Relaxed structures: Pnma GeS(001) on P41212 SiO2(001)

2 cells of GeS(001) on 3 of SiO2(001), with [010] along [110]; the film is strained by −0.1% and −2.8% in the plane and +2.0% along its normal. The learned potential PET-MAD placed the film on the substrate, for up to three pairs of terminations. DFT then relaxed up to 6 Å on each side of the interface, with the rest of the substrate held and the rest of the film rigid, and the same atoms of each slab alone.

The strained slab of Pnma GeS(001) alone (40 Ge and 40 S atoms), relaxed in r2SCAN+rVV10:
80
Lattice="4.9536 4.9536 0 -9.9073 4.9536 0 0 0 36" pbc="T T F"
Ge 0.917 1.425 6.62
Ge 3.393 3.902 6.62
S -0.57 2.912 7.848
S 1.906 5.39 7.848
S -7.073 6.938 7.936
S -4.597 9.415 7.935
Ge -5.336 5.198 8.405
Ge -2.859 7.676 8.404
Ge -1.564 1.429 9.469
Ge 0.913 3.906 9.469
S -6.769 4.155 10.002
S -4.293 6.632 10.001
S -3.24 3.107 10.054
S -0.765 5.583 10.055
Ge -8.471 5.856 10.709
Ge -5.995 8.333 10.71
Ge -2.228 4.57 11.669
Ge 0.25 7.046 11.668
S -6.984 6.846 12.307
S -4.507 9.322 12.307
S -0.572 2.914 12.407
S 1.905 5.391 12.408
Ge -5.322 5.178 12.985
Ge -2.845 7.654 12.985
Ge -1.603 1.468 14.021
Ge 0.874 3.945 14.021
S -6.775 4.159 14.597
S -4.298 6.636 14.597
S -3.278 3.147 14.661
S -0.801 5.624 14.661
Ge -8.447 5.84 15.229
Ge -5.97 8.317 15.229
Ge -2.253 4.601 16.271
Ge 0.224 7.077 16.271
S -6.991 6.862 16.84
S -4.515 9.339 16.84
S -0.577 2.922 16.905
S 1.9 5.399 16.905
Ge -5.322 5.178 17.482
Ge -2.845 7.654 17.482
Ge -1.603 1.468 18.518
Ge 0.874 3.945 18.518
S -6.775 4.159 19.094
S -4.298 6.636 19.094
S -3.278 3.147 19.158
S -0.801 5.624 19.158
Ge -8.447 5.84 19.726
Ge -5.97 8.317 19.726
Ge -2.253 4.601 20.768
Ge 0.224 7.077 20.768
S -6.991 6.862 21.337
S -4.515 9.339 21.337
S -0.577 2.922 21.402
S 1.9 5.399 21.402
Ge -5.322 5.178 21.979
Ge -2.845 7.654 21.979
Ge -1.603 1.468 23.015
Ge 0.874 3.945 23.015
S -6.775 4.159 23.591
S -4.298 6.636 23.591
S -3.268 3.135 23.701
S -0.791 5.612 23.701
Ge -8.431 5.822 24.328
Ge -5.954 8.298 24.328
Ge -2.27 4.615 25.306
Ge 0.206 7.092 25.306
S -6.963 6.832 25.938
S -4.487 9.309 25.938
S -0.59 2.934 26.042
S 1.887 5.411 26.042
Ge -5.281 5.15 26.543
Ge -2.804 7.627 26.543
Ge -1.611 1.478 27.64
Ge 0.866 3.955 27.64
S -3.34 3.213 28.152
S -6.764 4.158 28.15
S -0.863 5.69 28.152
S -4.288 6.635 28.15
Ge -5.29 2.688 29.441
Ge -2.813 5.165 29.441

The interface (40 Ge, 66 O, 40 S and 33 Si atoms), relaxed in r2SCAN+rVV10:
179
Lattice="4.9536 4.9536 0 -9.9073 4.9536 0 0 0 56" pbc="T T F"
O -1.911 1.301 6.988
O -6.865 6.255 6.988
O -1.911 6.255 6.988
Si -8.001 5.896 7.913
Si -3.047 5.896 7.913
Si 1.907 5.896 7.913
O -8.646 4.457 8.213
O -3.693 4.457 8.213
O 1.261 4.457 8.213
O -3.732 1.936 8.985
O 1.221 1.936 8.985
O -3.732 6.889 8.985
Si -3.45 3.454 9.46
Si 1.504 3.454 9.46
Si -3.45 8.407 9.46
O -6.868 3.633 9.932
O -1.915 3.633 9.932
O 3.039 3.633 9.932
O -4.394 3.786 10.721
O 0.56 3.786 10.721
O -4.394 8.74 10.721
Si -5.921 3.989 11.188
Si -0.968 3.989 11.188
Si 3.986 3.989 11.188
O -6.139 5.525 11.631
O -1.185 5.525 11.631
O 3.769 5.525 11.631
O -1.302 3.046 12.452
O -6.256 7.999 12.452
O -1.302 7.999 12.452
Si -1.513 1.512 12.902
Si -6.466 6.466 12.902
Si -1.513 6.466 12.902
O -7.999 6.256 13.352
O -3.046 6.256 13.352
O 1.908 6.256 13.352
O -0.569 1.174 14.166
O -5.523 6.128 14.166
O -0.569 6.128 14.166
Si 0.964 0.964 14.616
Si -3.989 5.918 14.616
Si 0.964 5.918 14.616
O -8.733 4.385 15.066
O -3.779 4.385 15.066
O 1.174 4.385 15.066
O -3.651 1.908 15.88
O 1.302 1.908 15.88
O -3.651 6.862 15.88
Si -3.441 3.441 16.33
Si 1.512 3.441 16.33
Si -3.441 8.395 16.33
O -6.862 3.651 16.78
O -1.908 3.651 16.78
O 3.046 3.651 16.78
O -4.385 3.779 17.594
O 0.569 3.779 17.594
O -4.385 8.733 17.594
Si -5.918 3.989 18.044
Si -0.964 3.989 18.044
Si 3.989 3.989 18.044
O -6.128 5.523 18.494
O -1.174 5.523 18.494
O 3.779 5.523 18.494
O -1.302 3.046 19.308
O -6.256 7.999 19.308
O -1.302 7.999 19.308
Si -1.513 1.512 19.758
Si -6.466 6.466 19.758
Si -1.513 6.466 19.758
O 1.893 6.202 20.118
O -3.041 6.276 20.224
O -8 6.3 20.261
O -0.599 1.221 21.041
O -5.541 6.071 21.001
O -0.526 6.106 21.02
Si 1.032 5.891 21.444
Si 0.93 1.027 21.512
Si -4.014 5.894 21.452
O -8.825 4.427 21.927
O -3.769 4.368 21.88
O 1.339 4.396 21.981
O -3.414 1.92 22.625
O -3.8 6.857 22.72
O 1.202 1.95 22.807
Si -3.352 3.443 23.132
Si -3.524 8.391 23.136
Si 1.514 3.461 23.303
O -6.889 3.537 23.412
O -1.924 3.904 23.685
O 3.016 3.439 23.912
O -4.452 3.553 24.331
O 0.526 4 24.456
O -0.887 6.247 24.48
Si -0.974 7.861 24.549
O -4.375 8.71 24.481
Si -0.942 4.62 24.771
Si -5.783 8.08 25.06
O -5.535 6.523 25.387
Ge -3.856 5.766 25.754
O -1.406 4.342 26.276
Ge -6.642 3.83 26.631
S 3.478 4.049 26.886
S -8.126 5.563 27
S -4.756 4.536 27.6
S -2.625 7.095 27.703
Ge -0.682 5.355 27.752
Ge -3.072 2.642 28.217
Ge -6.693 6.99 28.471
Ge -4.553 9.187 28.565
S 1.501 3.342 29.517
S -1.974 4.347 29.503
S -0.981 0.981 29.596
S 0.477 6.883 29.943
Ge -3.681 6.047 30.334
Ge -6.076 3.587 30.365
Ge 0.107 2.364 31.239
Ge 2.53 4.798 31.176
S -8.181 5.642 31.923
S -2.235 7.094 31.914
S -5.709 8.128 31.916
S -4.674 4.658 32.007
Ge -3.022 2.955 32.518
Ge -0.545 5.431 32.518
Ge -6.733 6.675 33.554
Ge -4.256 9.152 33.554
S -1.998 4.413 34.13
S 0.479 6.889 34.13
S -0.978 0.925 34.194
S 1.499 3.401 34.194
Ge -6.147 3.617 34.761
Ge -3.67 6.094 34.761
Ge 0.047 2.378 35.804
Ge 2.524 4.855 35.804
S -4.691 4.639 36.373
S -8.184 5.653 36.438
S -2.214 7.116 36.373
S -5.707 8.13 36.438
Ge -3.022 2.955 37.015
Ge -0.545 5.431 37.015
Ge -6.733 6.675 38.051
Ge -4.256 9.152 38.051
S -1.998 4.413 38.627
S 0.479 6.889 38.627
S -0.978 0.925 38.691
S 1.499 3.401 38.691
Ge -6.147 3.617 39.259
Ge -3.67 6.094 39.259
Ge 0.047 2.378 40.301
Ge 2.524 4.855 40.301
S -4.691 4.639 40.87
S -8.184 5.653 40.935
S -2.214 7.116 40.87
S -5.707 8.13 40.935
Ge -3.022 2.955 41.512
Ge -0.545 5.431 41.512
Ge -6.733 6.675 42.548
Ge -4.256 9.152 42.548
S -1.998 4.413 43.124
S 0.479 6.889 43.124
S -0.968 0.912 43.234
S 1.509 3.389 43.234
Ge -6.131 3.599 43.861
Ge -3.654 6.075 43.861
Ge 0.03 2.392 44.839
Ge 2.506 4.869 44.839
S -4.663 4.609 45.47
S -2.186 7.086 45.47
S -8.197 5.665 45.575
S -5.72 8.142 45.575
Ge -2.981 2.927 46.077
Ge -0.504 5.404 46.077
Ge -6.741 6.686 47.173
Ge -4.264 9.163 47.173
S -1.04 0.99 47.685
S 1.437 3.467 47.685
S -1.987 4.412 47.683
S 0.489 6.889 47.683
Ge -0.513 2.942 48.974
Ge 1.964 5.419 48.974
